Relaxed structures: amorphous SiO2/HfO2 with an oxide layer of 50% Cs and 50% V

Each slab has the added oxide between SiO2 below and HfO2 above. Learned potentials melted, quenched and relaxed it. DFT then relaxed only its middle, for up to 12 steps.

A slab (Cs4Hf24O108Si24V4), relaxed in r2SCAN:
164
Lattice="10.5 0 0 0 10.5 0 0 0 30" pbc="T T F"
O 3.003 5.303 5.076
O 2.218 7.992 5.109
O 0.328 6.162 5.309
O 0.389 10.054 5.346
O 3.007 0.001 5.639
O 3.948 2.685 5.629
Si 1.937 6.441 5.614
O 8.006 0.011 5.767
O 9.13 8.247 5.835
Si 4.059 4.326 5.922
O 5.602 4.932 5.856
Si 1.809 9.397 5.871
O 8.254 5.712 6.073
Si 9.46 9.825 6.13
Si 9.542 6.713 6.187
Si 3.913 1.186 6.348
O 5.473 0.71 6.504
Si 6.841 5.403 6.853
Si 6.946 0.243 7.01
O 2.064 6.485 7.239
O 3.537 4.511 7.402
O 1.465 8.93 7.434
O 9.767 10.467 7.62
O 6.519 6.773 7.677
O 10.076 6.903 7.713
O 3.166 1.264 7.794
O 7.048 4.171 7.908
O 6.835 9.361 7.88
O 7.665 1.368 7.961
Si 1.074 7.456 8.074
Si 9.141 1.09 8.636
Si 6.793 7.977 8.735
O 10.055 2.446 8.872
Si 3.457 4.204 8.947
Si 3.02 0.56 9.233
O 2.077 3.402 9.213
O 4.847 3.442 9.222
O 3.577 9.535 9.268
Si 6.397 3.837 9.356
O 1.168 7.293 9.667
O 8.082 7.761 9.711
Si 0.572 3.322 9.822
O 3.499 5.565 9.801
O 5.597 8.059 9.818
O 1.559 0.542 9.969
O 8.938 0.375 10.06
O 0.058 4.844 10.057
O 3.976 1.395 10.223
O 6.517 5.209 10.208
O 7.045 2.67 10.289
Si 4.379 8.835 10.498
Si 0.589 6.215 10.769
O 0.728 2.616 11.279
Si 3.423 6.153 11.302
Si 8.382 7.645 11.318
O 3.496 7.762 11.298
Si 1.263 1.101 11.497
O 9.846 6.946 11.501
O 4.781 9.926 11.637
Si 8.933 0.184 11.657
Si 4.213 0.946 11.753
Si 6.348 5.407 11.807
O 1.866 5.872 11.755
Si 6.841 2.467 11.907
O 8.433 9.158 11.957
O 4.738 5.608 12.127
O 7.266 6.727 12.112
O 0.004 0.298 12.162
O 7.993 1.367 12.312
O 5.362 1.911 12.337
O 2.664 0.977 12.363
O 6.883 4.008 12.512
Cs 1.321 8.39 13.905
O 0.07 5.867 14.689
O 5.882 0.627 15.228
O 1.585 3.754 15.342
V 1.214 5.317 15.746
O 2.66 6.385 15.692
Cs 4.242 3.176 16.265
Cs 9.597 2.322 16.373
O 10.312 8.369 16.354
O 5.448 8.625 16.395
Cs 7.955 6.73 16.583
O 2.401 8.971 16.593
V 5.862 10.369 16.664
Hf 3.875 7.5 16.943
O 7.438 0.26 17.433
O 0.498 5.266 17.386
V 0.907 8.911 17.43
O 4.584 0.578 17.544
O 4.752 5.811 17.476
O 0.331 10.498 17.867
O 1.046 7.787 18.811
O 3.672 7.666 18.942
O 6.05 1.939 19.347
O 9.117 4.534 19.343
Hf 0.54 5.748 19.318
O 2.589 10.037 19.342
Hf 7.637 0.644 19.436
O 9.528 1.673 19.392
O 2.556 2.105 19.389
O 6.444 4.642 19.412
O 9.195 6.892 19.449
O 2.558 5.138 19.473
Hf 4.569 5.836 19.487
O 6.427 6.999 19.493
O 5.98 9.888 19.474
Hf 4.312 0.582 19.684
Hf 0.975 0.744 19.664
V 7.801 5.666 20.079
Hf 2.596 8.412 20.633
O 8.143 9.55 20.595
Hf 2.537 3.479 20.849
O 0.649 9.637 20.846
Hf 9.513 3.121 20.876
Hf 6.061 3.191 20.914
O 0.654 4.345 20.851
Hf 9.658 8.271 20.905
Hf 6.039 8.434 20.857
O 4.398 4.348 20.952
O 4.235 9.571 21.134
O 0.892 7.043 21.245
O 4.374 1.85 21.335
O 7.77 1.86 21.294
O 4.363 7.063 21.271
O 0.785 1.918 21.355
O 7.831 4.495 21.417
O 7.832 7.048 21.415
O 2.575 2.993 22.995
O 6.072 2.994 22.991
O 9.573 2.995 22.992
O 2.576 8.241 22.978
O 6.079 8.244 22.977
O 9.582 8.241 22.976
O 2.577 0.466 23.182
O 6.076 0.468 23.186
O 9.579 0.467 23.18
O 2.579 5.711 23.178
O 6.077 5.714 23.17
O 9.577 5.713 23.176
Hf 0.827 1.582 23.474
Hf 4.326 1.583 23.478
Hf 7.828 1.583 23.475
Hf 0.829 6.829 23.458
Hf 4.327 6.83 23.457
Hf 7.828 6.832 23.456
Hf 2.578 4.246 24.576
Hf 6.077 4.249 24.571
Hf 9.575 4.247 24.574
Hf 2.577 9.49 24.566
Hf 6.078 9.492 24.567
Hf 9.579 9.49 24.563
O 0.823 2.948 24.948
O 7.825 2.953 24.947
O 0.827 8.193 24.934
O 4.331 8.198 24.929
O 7.83 8.199 24.929
O 0.827 0.135 24.995
O 4.324 0.138 25.001
O 7.83 0.139 24.996
O 4.328 2.951 24.952
O 0.827 5.391 24.992
O 4.329 5.395 24.992
O 7.824 5.397 24.99

A slab (Cs4Hf24O108Si24V4), relaxed in r2SCAN:
164
Lattice="10.5 0 0 0 10.5 0 0 0 30" pbc="T T F"
O 5.545 3.432 5.221
O 0.218 3.483 5.217
O 7.656 1.917 5.29
O 2.867 2.865 5.255
O 0.972 0.906 5.353
O 0.403 8.743 5.41
O 8.999 10.304 5.41
O 10.279 6.094 5.527
O 8.203 4.44 5.626
Si 1.363 2.436 5.744
Si 7.058 3.302 5.838
O 2.228 7.192 5.94
Si 0.024 10.211 5.931
Si 9.795 4.607 5.977
Si 4.264 2.882 6.101
Si 7.805 0.562 6.155
Si 0.621 7.326 6.15
O 6.435 10.212 6.151
O 4.045 9.175 6.4
O 4.459 1.349 6.63
Si 3.308 7.849 6.948
Si 5.028 10.358 6.933
O 4.31 6.599 7.238
O 1.403 2.57 7.365
O 6.815 3.069 7.409
O 4.238 3.925 7.358
O 10.083 4.404 7.589
O 0.079 10.281 7.569
O 8.265 0.832 7.7
O 0.199 7.421 7.735
O 2.075 5.135 7.77
Si 3.682 5.298 7.992
Si 1.043 3.939 8.165
O 2.537 8.238 8.337
O 5.268 10.115 8.512
Si 9.358 0.05 8.621
Si 6.682 3.338 8.963
Si 1.102 7.892 8.992
O 8.682 9.153 9.072
O 6.435 4.934 9.214
O 5.425 2.449 9.432
O 3.81 5.699 9.557
O 1.303 3.552 9.748
O 9.877 0.823 9.931
O 0.801 9.189 9.889
O 7.908 2.925 9.957
O 0.999 6.702 10.087
O 7.805 6.969 10.107
Si 5.151 9.688 10.074
O 1.941 1.048 10.346
O 4.189 8.398 10.306
Si 8.007 8.541 10.396
Si 6.802 5.799 10.54
Si 0.676 0.108 10.633
O 6.603 9.278 10.646
Si 4.07 6.82 10.704
Si 4.979 2.056 10.935
Si 2.021 2.591 10.878
O 4.695 0.459 10.973
O 3.6 2.881 11.17
O 5.519 6.436 11.294
Si 7.66 3.233 11.556
O 7.435 4.84 11.655
Si 1.299 6.549 11.679
O 8.865 8.712 11.739
O 2.92 6.661 11.829
O 6.235 2.474 11.922
O 0.748 5.101 12.131
O 0.418 10.279 12.189
O 1.279 2.527 12.323
O 8.979 3.001 12.443
O 0.628 7.68 12.611
Si 10.133 8.955 12.73
V 10.107 4.223 13.199
O 9.234 5.407 13.753
V 1.709 2.366 14.116
Cs 6.478 7.463 14.083
O 9.617 9.14 14.227
O 3.256 2.686 14.367
O 0.518 3.678 14.627
O 9.075 1.478 14.876
O 1.235 1.083 15.055
O 7.162 10.137 15.231
V 8.764 10.402 15.274
O 7.142 4.916 15.487
Cs 5.957 2.319 15.913
Cs 0.128 6.313 16.402
O 5.188 6.322 16.511
Hf 10.339 1.994 16.791
O 9.361 0.001 16.932
V 6.651 5.677 16.862
O 8.966 3.258 17.115
O 7.817 6.969 17.24
Cs 3.115 10.177 17.262
O 1.607 2.597 17.48
O 6.732 4.627 18.369
O 4.332 2.006 18.609
O 1.673 8.102 18.581
O 1.632 5.176 18.726
O 4.405 8.141 18.74
O 9.883 1.594 18.791
O 4.154 5.031 18.825
O 9.649 8.585 18.839
Hf 2.894 3.426 18.881
O 7.199 1.375 19.032
O 9.305 5.206 19.033
Hf 8.586 10.352 18.975
Hf 8.309 3.332 19.098
Hf 2.985 6.751 19.212
Hf 8.32 7.069 19.202
O 7.175 9.006 19.363
Hf 5.476 1.714 20.217
Hf 5.58 4.984 20.291
Hf 0.372 5.11 20.349
O 6.745 6.672 20.338
Hf 0.638 8.538 20.258
Hf 5.476 8.467 20.299
O 1.551 10.374 20.257
O 1.588 3.196 20.377
Hf 0.516 1.497 20.484
O 6.8 3.378 20.529
O 4.777 10.359 20.723
O 4.239 3.338 20.807
O 9.561 3.314 20.782
O 1.639 6.782 20.76
O 9.623 6.906 20.829
O 9.447 10.441 20.787
O 4.28 6.752 20.869
O 0.229 1.581 22.474
O 5.478 1.58 22.473
O 0.231 5.082 22.476
O 5.481 5.082 22.475
O 0.23 8.58 22.474
O 5.48 8.58 22.475
O 2.951 1.579 22.669
O 8.202 1.578 22.668
O 2.951 5.077 22.67
O 8.202 5.078 22.67
O 2.952 8.576 22.67
O 8.201 8.578 22.67
Hf 4.065 3.327 22.958
Hf 9.317 3.327 22.958
Hf 4.066 6.827 22.959
Hf 9.316 6.829 22.958
Hf 4.065 10.328 22.957
Hf 9.315 10.328 22.957
Hf 1.48 1.576 24.058
Hf 6.729 1.576 24.058
Hf 1.48 5.076 24.061
Hf 6.73 5.076 24.06
Hf 1.48 8.575 24.06
Hf 6.73 8.576 24.058
O 0.183 3.33 24.432
O 5.434 3.33 24.43
O 0.183 6.832 24.434
O 5.433 6.83 24.433
O 0.184 10.33 24.431
O 5.433 10.331 24.431
O 2.626 3.326 24.484
O 7.876 3.326 24.483
O 2.624 6.824 24.483
O 7.874 6.826 24.482
O 2.625 10.326 24.48
O 7.875 10.326 24.481

A slab (Cs4Hf24O108Si24V4), relaxed in r2SCAN:
164
Lattice="10.5 0 0 0 10.5 0 0 0 30" pbc="T T F"
O 1.528 5.65 5.198
O 10.086 7.745 5.297
O 4.692 8.739 5.339
O 2.846 0.21 5.447
O 2.357 2.89 5.399
O 7.409 8.107 5.386
O 0.362 1.265 5.473
O 3.949 4.829 5.823
O 2.122 8.178 5.818
Si 0.961 7.053 5.879
O 8.904 10.155 5.867
Si 1.901 1.433 5.961
Si 2.369 4.428 5.953
Si 8.849 8.543 6.018
Si 3.306 9.261 6.045
O 8.444 2.309 6.099
O 6.804 4.389 6.112
Si 5.981 8.136 6.149
Si 9.491 1.085 6.319
Si 5.364 5.053 6.593
O 5.612 6.641 6.632
Si 8.04 3.655 6.922
O 9.398 4.539 7.174
O 1.598 4.3 7.408
O 0.579 6.617 7.397
O 6.166 9.104 7.457
O 1.927 1.31 7.594
O 8.875 8.168 7.593
O 3.611 9.394 7.645
O 9.86 1.13 7.906
Si 0.256 5.11 7.912
O 5.057 4.369 8.024
O 7.438 3.297 8.399
Si 4.966 9.235 8.536
Si 0.757 1.27 8.71
Si 6.122 3.873 9.136
Si 8.957 8.31 9.194
O 10.471 5.134 9.486
O 4.862 7.901 9.453
O 1.154 10.433 9.581
O 5.149 10.459 9.596
O 0.78 2.498 9.723
O 10.484 8.127 9.713
O 8.042 7.175 9.927
O 8.466 9.729 9.872
O 5.405 2.705 9.989
O 6.16 5.182 10.079
O 2.462 8.105 10.441
Si 1.131 9.03 10.383
Si 4.013 7.895 10.836
Si 9.795 4.691 10.93
O 8.539 3.788 11.007
O 2.96 3.183 11.075
Si 5.243 0.008 11.232
Si 1.394 2.814 11.192
Si 4.506 2.824 11.323
Si 8.172 6.95 11.55
Si 8.225 9.905 11.479
Si 5.627 5.491 11.554
O 4.321 6.489 11.584
O 6.772 0.044 11.73
O 4.491 9.163 11.748
O 0.612 4.096 11.776
O 9.526 6.105 11.793
O 4.582 1.323 11.941
O 0.854 9.374 11.955
O 1.203 1.527 12.137
O 9.277 0.404 12.204
O 5.154 4.055 12.227
O 8.326 8.442 12.184
O 6.875 6.247 12.258
Si 0.347 0.256 12.661
Cs 7.934 2.764 13.649
Cs 1.123 6.391 13.888
O 0.503 0.24 14.252
O 2.266 8.798 15.321
V 0.872 9.585 15.62
O 10.117 8.408 15.739
O 6.142 7.976 15.955
Cs 3.112 2.001 16.164
O 6.006 2.939 16.173
O 8.804 5.947 16.318
O 8.696 3.345 16.611
O 0.724 4.717 16.839
Cs 4.291 5.829 16.777
O 0.992 10.479 17.035
O 7.838 9.657 17.216
O 5.069 10.292 17.222
V 9.642 4.777 17.302
Hf 8.917 7.746 17.265
V 6.139 8.9 17.283
V 7.111 3.138 17.351
O 6.748 4.6 18.209
O 7.077 1.801 18.477
O 9.972 6.405 18.515
O 5.09 8.134 18.528
O 7.383 7.636 18.572
O 9.881 8.938 18.718
O 2.722 3.657 18.791
O 2.601 9.005 18.847
O 2.793 1.01 18.894
O 9.817 3.966 18.923
O 2.608 6.352 18.94
O 9.868 1.101 19.002
Hf 4.274 10.073 19.139
Hf 1.272 4.926 19.217
Hf 1.056 10.293 19.2
Hf 8.326 10.265 19.16
O 6.33 10.158 19.677
Hf 6.506 4.858 20.224
Hf 2.865 2.425 20.348
O 5.097 3.391 20.288
Hf 9.764 7.524 20.402
Hf 2.67 7.654 20.382
Hf 6.295 8.027 20.42
Hf 6.357 1.8 20.469
Hf 9.768 2.53 20.455
O 7.826 3.403 20.654
O 1.089 3.529 20.728
O 0.926 8.767 20.658
O 8.25 8.854 20.719
O 4.481 0.986 20.838
O 5.087 6.222 20.755
O 4.387 8.78 20.794
O 1.155 1.027 20.866
O 8.224 0.983 20.924
O 0.968 6.216 20.89
O 7.975 6.234 20.863
O 2.853 2.162 22.541
O 6.354 2.161 22.543
O 9.857 2.163 22.542
O 2.856 7.41 22.54
O 6.355 7.411 22.538
O 9.855 7.413 22.54
O 2.859 4.885 22.737
O 6.357 4.884 22.738
O 9.857 4.886 22.736
O 2.861 10.136 22.738
O 6.357 10.134 22.738
O 9.857 10.136 22.737
Hf 1.109 0.749 23.025
Hf 4.61 0.749 23.028
Hf 8.107 0.75 23.027
Hf 1.108 5.999 23.023
Hf 4.608 5.999 23.025
Hf 8.107 6 23.024
Hf 2.858 3.413 24.126
Hf 6.357 3.414 24.127
Hf 9.858 3.414 24.125
Hf 2.858 8.663 24.125
Hf 6.357 8.662 24.125
Hf 9.856 8.664 24.125
O 1.108 2.117 24.498
O 4.605 2.121 24.497
O 8.107 2.121 24.497
O 1.108 4.559 24.548
O 1.106 7.367 24.495
O 4.609 7.37 24.494
O 8.106 7.37 24.495
O 1.108 9.807 24.548
O 4.608 4.562 24.555
O 8.108 4.561 24.552
O 4.608 9.811 24.556
O 8.107 9.811 24.553

A slab (Cs4Hf24O108Si24V4), relaxed in r2SCAN:
164
Lattice="10.5 0 0 0 10.5 0 0 0 30" pbc="T T F"
O 2.196 9.582 5.015
O 3.457 1.497 5.154
O 4.907 9.695 5.173
O 2.229 6.995 5.3
O 3.56 4.339 5.397
O 10.252 8.343 5.53
Si 3.481 10.419 5.585
Si 1.383 8.343 5.734
O 7.583 8.795 5.785
Si 3.714 2.834 6.084
Si 2.72 5.62 6.064
Si 6.082 9.27 6.25
O 10.402 2.577 6.295
O 9.355 0.16 6.37
O 1.267 4.969 6.384
Si 9.071 9.065 6.441
O 5.261 2.635 6.604
O 6.335 0.138 7.065
Si 0.986 3.529 7.058
O 5.471 8.047 7.114
Si 9.438 1.567 7.151
O 2.467 2.821 7.181
O 3.37 10.364 7.225
O 7.912 2.169 7.304
O 3.667 6.087 7.31
O 1.453 8.596 7.34
Si 6.341 1.71 7.42
O 9.073 8.654 8.03
Si 4.519 7.212 8.122
Si 2.511 9.425 8.243
O 0.241 3.894 8.432
O 10.253 1.353 8.545
O 9.43 6.233 8.77
O 3.45 8.221 8.834
O 5.893 1.764 8.978
O 5.502 6.62 9.266
Si 9.938 4.843 9.427
Si 9.259 7.738 9.365
O 1.737 10.315 9.357
Si 0.516 0.82 9.852
O 7.81 7.83 10.144
O 4.831 10.016 10.122
O 8.653 4.143 10.177
Si 5.432 1.034 10.326
O 0.073 7.981 10.343
O 0.542 5.176 10.542
Si 6.409 7.1 10.549
O 9.901 0.112 10.778
O 1.157 2.03 10.752
O 4.167 1.829 10.986
O 6.816 5.743 11.35
O 2.744 8.305 11.306
Si 4.2 9.089 11.352
O 6.613 1.076 11.453
O 5.374 7.943 11.506
Si 7.962 4.61 11.592
Si 1.137 8.079 11.636
Si 0.295 5.264 12.13
Si 1.12 2.314 12.373
O 7.223 3.433 12.388
Si 9.974 10.399 12.426
Si 3.941 1.333 12.533
O 9.193 5.271 12.456
O 1.02 6.672 12.504
O 0.717 9.326 12.549
O 4.053 10.195 12.559
O 0.957 3.903 12.715
Cs 4.064 5.067 12.727
Si 6.706 1.939 12.863
O 10.477 1.369 12.99
O 2.54 1.908 13.041
O 8.666 9.882 13.104
O 5.128 2.055 13.366
O 7.526 1.426 14.1
O 7.066 8.985 15.023
V 8.033 10.292 14.953
O 3.188 5.659 15.298
O 9.556 9.973 15.65
O 0.94 4.141 16.087
Cs 8.505 6.565 16.287
V 1.975 5.49 16.379
O 1.01 7.017 16.564
O 7.556 0.538 16.659
Cs 4.752 9.563 17.152
Hf 9.219 0.201 17.677
Hf 1.336 3.152 17.934
O 2.498 4.941 17.898
O 10.219 1.879 17.96
O 2.733 1.927 18.116
O 10.335 8.97 18.096
V 0.928 7.659 18.25
Cs 6.24 2.677 18.286
O 2.664 7.745 18.483
O 6.44 7.037 18.563
O 10.434 6.368 18.877
O 8.608 0.415 19.582
O 4.554 0.565 19.913
O 1.052 3.31 19.945
O 8.532 3.273 20.012
O 4.236 3.369 20.035
O 1.164 0.659 20.124
V 6.42 7.364 20.148
O 8.014 8.43 20.069
O 4.924 8.518 20.083
Hf 3.054 1.725 20.239
Hf 9.918 1.822 20.348
O 1.077 8.116 20.33
Hf 3.235 7.324 20.431
Hf 9.596 7.174 20.606
O 5.051 6.17 20.748
O 7.717 6.083 20.776
O 2.628 5.614 21.279
Hf 8.223 4.324 21.613
Hf 4.522 4.403 21.599
Hf 1.177 9.819 21.646
Hf 8.071 9.884 21.629
Hf 4.842 9.975 21.623
Hf 1.158 4.344 21.718
O 10.056 5.587 21.672
O 6.526 0.533 21.799
O 2.947 0.401 21.898
O 9.852 0.437 21.872
O 6.373 3.645 22.047
O 2.83 3.131 22.144
O 9.969 3.069 22.132
O 2.986 8.402 22.062
O 6.448 8.447 22.101
O 9.826 8.429 22.139
O 1.158 4.352 23.79
O 4.657 4.351 23.791
O 8.159 4.353 23.79
O 1.157 9.6 23.772
O 4.654 9.599 23.771
O 8.156 9.6 23.773
O 1.159 1.829 23.981
O 4.662 1.826 23.98
O 8.161 1.828 23.982
O 1.158 7.074 23.973
O 4.659 7.074 23.974
O 8.158 7.074 23.973
Hf 2.911 2.943 24.276
Hf 6.41 2.943 24.277
Hf 9.909 2.944 24.276
Hf 2.908 8.191 24.256
Hf 6.409 8.191 24.256
Hf 9.909 8.19 24.256
Hf 1.159 0.354 25.359
Hf 4.66 0.352 25.359
Hf 8.16 0.354 25.361
Hf 1.158 5.61 25.369
Hf 4.658 5.611 25.37
Hf 8.158 5.611 25.371
O 2.906 4.318 25.745
O 6.408 4.319 25.745
O 9.907 4.318 25.745
O 2.91 9.565 25.724
O 6.407 9.565 25.723
O 9.911 9.563 25.724
O 2.91 1.504 25.796
O 6.412 1.503 25.798
O 9.91 1.503 25.798
O 2.907 6.76 25.79
O 6.408 6.761 25.791
O 9.908 6.76 25.791

A slab (Cs4Hf24O108Si24V4), relaxed in r2SCAN:
164
Lattice="10.5 0 0 0 10.5 0 0 0 30" pbc="T T F"
O 2.8 1.732 5.041
O 3.78 4.45 5.134
O 2.109 9.531 5.273
O 5.702 6.305 5.389
O 2.849 6.98 5.466
Si 3.501 2.99 5.823
Si 4.111 5.93 5.785
O 8.087 7.658 5.859
Si 2.239 0.499 5.971
Si 1.842 8.138 6.115
O 0.204 7.961 6.171
O 4.866 2.257 6.313
O 8.111 5.045 6.262
Si 7.133 6.383 6.261
O 0.777 1.049 6.398
O 9.102 10.183 6.377
Si 9.228 8.556 6.629
O 8.94 2.442 6.686
Si 9.775 1.052 6.986
O 2.535 3.349 7.088
O 3.264 0.193 7.253
Si 8.142 3.76 7.287
O 4.159 5.885 7.409
O 6.579 3.515 7.565
O 2.259 8.384 7.684
Si 5.511 2.351 7.787
O 6.653 6.576 7.803
O 4.837 8.443 7.817
Si 3.508 9.333 8.147
O 8.918 8.432 8.219
Si 5.133 6.892 8.252
O 6.283 1.079 8.433
O 9.939 0.973 8.605
Si 2.794 3.078 8.657
O 8.663 4.085 8.798
O 4.367 2.756 8.856
O 1.9 1.839 9.138
O 2.372 4.396 9.508
Si 0.525 1.271 9.748
O 3.622 9.725 9.681
O 4.853 6.615 9.79
Si 8.603 8.621 9.805
Si 6.908 0.857 9.942
O 8.03 10.175 10.019
Si 7.867 3.853 10.214
O 6.356 4.49 10.317
O 7.58 2.251 10.438
O 7.333 7.806 10.405
O 0.907 10.412 10.535
O 9.901 8.01 10.611
O 10.442 2.336 10.816
O 5.595 0.584 10.902
Si 5.342 5.583 10.938
Si 2.403 4.884 11.058
Si 4.386 9.989 11.082
O 1.591 6.31 11.188
O 8.756 4.551 11.336
O 3.967 4.977 11.535
Si 0.387 7.332 11.742
O 5.106 8.689 11.662
Si 6.526 7.917 11.829
O 1.918 3.621 11.974
Si 1.529 10.243 12.034
O 6.085 6.382 12.131
O 3.157 10.411 12.054
Si 0.647 2.638 12.257
O 1.074 8.7 12.457
O 10.075 6.324 12.744
O 1.018 1.122 12.835
Si 9.223 4.871 12.878
O 7.418 8.654 12.938
O 10.214 3.538 13.213
Cs 5.752 2.911 13.494
O 8.102 4.859 13.95
V 7.236 8.92 14.739
O 3.1 10.46 15.221
O 6.74 0.137 15.278
O 6.089 7.926 15.262
O 8.627 8.516 15.487
O 6.284 2.508 16.381
O 3.334 2.384 16.479
Cs 7.617 5.804 16.464
Cs 0.951 8.02 16.469
Cs 0.002 2.825 16.604
V 3.197 0.64 16.664
V 6.539 0.908 16.816
O 4.896 0.243 17.386
O 1.74 0.226 17.473
O 5.072 5.057 17.547
O 8.039 0.694 17.571
Hf 4.702 3.184 17.775
O 1.439 5.11 18.216
O 5.956 1.961 18.963
O 9.657 4.086 19.234
O 3.216 1.501 19.305
O 10.278 1.454 19.277
O 3.732 3.964 19.331
O 6.825 6.862 19.319
O 10.236 9.43 19.32
O 3.232 9.458 19.436
Hf 8.625 0.209 19.547
O 6.755 4.369 19.495
O 3.071 6.558 19.512
O 10.293 6.622 19.48
O 6.71 9.767 19.468
Hf 1.489 0.332 19.643
Hf 5.043 5.639 19.591
Hf 4.874 0.278 19.719
V 1.434 5.735 19.702
Hf 8.43 5.575 19.884
Hf 10.1 2.927 20.748
O 8.276 1.801 20.781
Hf 3.222 2.88 20.926
Hf 6.58 2.959 20.901
Hf 3.198 8.136 20.95
Hf 10.241 8.174 20.948
Hf 6.734 8.256 20.883
O 1.438 4.421 20.994
O 4.995 7.128 21.037
O 1.439 1.87 21.075
O 4.926 1.744 21.236
O 1.447 7.11 21.238
O 8.476 7.093 21.244
O 1.434 9.643 21.342
O 8.522 9.617 21.322
O 8.451 4.309 21.448
O 4.973 4.396 21.386
O 4.96 9.588 21.391
O 3.204 3.232 23.024
O 6.704 3.231 23.026
O 10.204 3.233 23.027
O 3.205 8.48 23.024
O 6.704 8.481 23.025
O 10.203 8.482 23.023
O 3.205 0.508 23.22
O 6.705 0.509 23.222
O 10.204 0.509 23.221
O 3.205 5.759 23.222
O 6.706 5.758 23.221
O 10.206 5.76 23.218
Hf 1.454 4.646 23.509
Hf 4.954 4.646 23.509
Hf 8.455 4.646 23.509
Hf 1.453 9.896 23.506
Hf 4.955 9.896 23.509
Hf 8.453 9.897 23.509
Hf 3.205 1.982 24.607
Hf 6.704 1.983 24.61
Hf 10.205 1.982 24.61
Hf 3.205 7.232 24.609
Hf 6.706 7.231 24.608
Hf 10.205 7.231 24.607
O 1.454 0.835 25.032
O 4.954 0.836 25.033
O 8.455 0.837 25.034
O 1.457 3.276 24.981
O 4.95 3.277 24.982
O 8.451 3.278 24.983
O 1.453 6.086 25.034
O 4.955 6.086 25.034
O 8.457 6.085 25.034
O 1.453 8.527 24.98
O 4.954 8.526 24.982
O 8.453 8.526 24.982

A slab (Cs4Hf24O108Si24V4), relaxed in r2SCAN:
164
Lattice="10.5 0 0 0 10.5 0 0 0 31" pbc="T T F"
O 2.996 5.014 5.429
O 5.366 3.873 5.83
O 5.246 6.572 5.769
Si 4.455 5.193 6.132
O 0.257 4.085 6.393
O 7.318 8.254 6.364
Si 1.819 4.564 6.496
O 7.016 1.911 6.568
O 10.146 8.079 6.718
O 3.101 0.407 6.95
Si 5.887 7.631 6.854
O 2.465 3.141 7.017
Si 5.922 2.995 7.09
O 4.772 8.794 7.107
O 1.563 6.036 7.16
Si 8.675 8.676 7.202
O 8.685 10.321 7.251
O 2.119 8.527 7.536
Si 8.118 1.306 7.602
Si 0.922 7.451 7.599
Si 3.167 1.871 7.698
O 9.255 2.443 7.713
Si 3.418 9.474 7.683
O 4.739 2.2 7.846
Si 10.026 3.853 7.846
O 4.248 5.209 7.79
O 6.521 4.073 8.181
O 9.201 5.213 8.247
O 6.17 6.789 8.227
O 8.483 7.932 8.627
Si 5.619 5.339 8.7
O 7.323 1.287 9.017
O 0.644 3.569 9
Si 9.276 6.598 9.146
O 0.328 7.123 9.092
O 2.486 1.594 9.153
O 3.622 9.763 9.286
O 9.6 0.633 10.033
Si 2.89 0.396 10.203
O 5.504 5.31 10.307
Si 8.101 1.182 10.41
Si 1.034 3.556 10.541
O 8.585 6.342 10.571
O 1.487 10.266 10.817
O 2.546 4 10.944
O 0.07 4.722 11.121
Si 0.196 0.662 11.226
O 8.278 2.582 11.185
O 7.433 0.125 11.425
O 3.795 0.917 11.407
O 0.727 2.188 11.384
Si 5.755 5.273 11.923
Si 8.318 6.869 12.072
O 8.537 8.43 12.254
O 6.605 4.004 12.42
O 6.748 6.509 12.378
O 9.865 0.123 12.544
Si 2.936 4.215 12.526
O 4.228 5.256 12.564
Si 8.326 9.966 12.613
Si 7.96 3.163 12.681
Si 10.422 4.92 12.713
O 9.6 6.308 12.964
Si 3.736 1.204 13.054
O 3.338 2.822 13.197
O 9.355 3.819 13.225
O 1.509 4.834 13.214
Cs 2.084 8.138 13.152
O 5.288 1.029 13.513
O 2.73 0.256 13.787
O 7.692 2.055 13.778
O 7.52 10.09 14.002
Si 6.644 0.969 14.374
Cs 0.619 1.916 15.17
O 7.067 4.604 15.482
O 6.367 1.131 15.916
O 1.938 4.493 16.278
O 9.685 4.804 16.596
O 4.7 4.602 16.72
O 8.891 0.805 16.785
Cs 8.919 7.866 16.823
O 3.343 2.233 16.857
V 6.472 4.531 16.961
Cs 3.966 9.926 17.022
V 3.237 3.802 17.229
V 7.467 1.039 17.466
V 0.505 4.662 17.491
O 6.87 2.922 17.768
O 6.828 6.006 17.762
O 1.01 6.349 17.845
O 6.826 9.977 17.811
O 0.676 2.943 17.889
O 2.889 4.06 18.95
O 7.915 1.181 19.364
O 2.622 0.977 19.575
O 0.302 4.69 19.628
O 5.354 8.107 19.615
O 7.849 8.06 19.604
O 2.591 8.272 19.557
O 0.128 0.975 19.693
O 5.424 1.093 19.69
O 5.434 4.564 19.669
O 7.953 4.586 19.671
O 0.061 8.272 19.672
Hf 1.364 2.673 19.802
Hf 1.285 6.625 19.799
Hf 6.701 2.892 19.949
Hf 6.712 6.318 19.898
Hf 6.627 9.782 19.901
Hf 1.427 9.879 20.151
O 2.896 6.202 20.989
Hf 4.021 1.103 21.136
Hf 9.242 1.11 21.14
Hf 4.053 4.536 21.111
Hf 9.32 4.61 21.13
Hf 4.019 8.069 21.105
Hf 9.184 8.11 21.17
O 2.868 2.887 21.258
O 8.09 9.915 21.315
O 8.127 2.804 21.395
O 8.123 6.338 21.414
O 0.148 2.845 21.521
O 2.871 9.846 21.534
O 5.396 2.84 21.607
O 0.136 6.415 21.553
O 5.377 6.355 21.578
O 5.372 9.81 21.575
O 0.103 9.859 21.68
O 4.229 1.111 23.27
O 9.48 1.111 23.259
O 4.23 4.589 23.268
O 9.481 4.588 23.26
O 4.242 8.099 23.265
O 9.493 8.099 23.255
O 1.51 1.101 23.466
O 6.758 1.101 23.465
O 1.51 4.595 23.466
O 6.759 4.595 23.464
O 1.521 8.098 23.456
O 6.769 8.099 23.453
Hf 0.393 2.847 23.749
Hf 0.406 6.346 23.742
Hf 5.654 6.347 23.747
Hf 0.406 9.848 23.741
Hf 5.653 9.849 23.749
Hf 5.642 2.848 23.756
Hf 8.237 1.1 24.848
Hf 8.237 4.594 24.848
Hf 2.991 8.097 24.849
Hf 8.243 8.097 24.841
Hf 2.984 1.099 24.857
Hf 2.985 4.594 24.855
O 4.28 2.85 25.237
O 9.53 2.849 25.228
O 4.288 6.347 25.22
O 9.538 6.346 25.211
O 4.287 9.85 25.221
O 9.539 9.851 25.21
O 1.836 2.847 25.279
O 7.089 2.849 25.277
O 1.847 6.351 25.273
O 7.098 6.352 25.269
O 1.846 9.844 25.272
O 7.099 9.846 25.271
